Relaxed structures: Fm-3m Li2S(111) on P-3m1 Ge2As2Te5(0001)

1 cell of Li2S(111) on 1 of Ge2As2Te5(0001), with [01-1] along [11-20]; the film is strained by +2.7% and +2.7% in the plane and −0.9% along its normal. The learned potential PET-MAD placed the film on the substrate, for up to three pairs of terminations. DFT then relaxed up to 6 Å on each side of the interface, with the rest of the substrate held and the rest of the film rigid, and the same atoms of each slab alone.

The interface (4 As, 4 Ge, 12 Li, 6 S and 10 Te atoms), relaxed in r2SCAN+rVV10:
36
Lattice="4.111 0 0 -2.0555 3.5602 0 0 0 64" pbc="T T F"
Te 2.057 1.187 6.728
As 0.001 0.002 8.293
Te 0.004 2.375 10.118
Ge 2.055 1.187 11.816
Te 0 0 13.59
Ge 0 2.373 15.364
Te 2.055 1.187 17.065
As 0 0 18.931
Te 0 2.373 20.465
Te 2.055 1.187 23.6
As 0 0 25.134
Te 0 2.373 27
Ge 2.055 1.187 28.702
Te 0 0 30.475
Ge 0 2.373 32.249
Te 2.071 1.182 33.959
As 4.096 0.005 35.791
Te 0.01 2.372 37.339
Li 0.024 0.029 39.847
S 2.079 1.215 40.544
Li 0.024 2.403 41.355
Li 2.078 1.217 42.988
S 0.023 2.404 43.792
Li 0.023 0.031 44.586
Li 0.022 2.404 46.229
S 0.022 0.031 47.027
Li 2.078 1.218 47.824
Li 0.022 0.031 49.467
S 2.078 1.218 50.265
Li 0.023 2.404 51.062
Li 2.078 1.218 52.705
S 0.023 2.405 53.485
Li 0.023 0.031 54.295
Li 0.021 2.409 55.913
S 0.022 0.034 56.737
Li 2.078 1.221 57.349

The strained slab of Fm-3m Li2S(111) alone (12 Li and 6 S atoms), relaxed in r2SCAN+rVV10:
18
Lattice="4.111 0 0 -2.0555 3.5602 0 0 0 30.72" pbc="T T F"
Li 0.022 0.039 6.656
S 2.077 1.226 7.268
Li 0.02 2.412 8.093
Li 2.075 1.224 9.71
S 0.018 2.41 10.521
Li 0.017 0.037 11.301
Li 0.017 2.41 12.943
S 0.017 0.037 13.741
Li 2.073 1.223 14.539
Li 0.017 0.037 16.181
S 2.073 1.224 16.979
Li 0.017 2.41 17.777
Li 2.072 1.223 19.419
S 0.017 2.411 20.2
Li 0.018 0.037 21.009
Li 0.016 2.414 22.628
S 0.017 0.04 23.452
Li 2.072 1.227 24.064
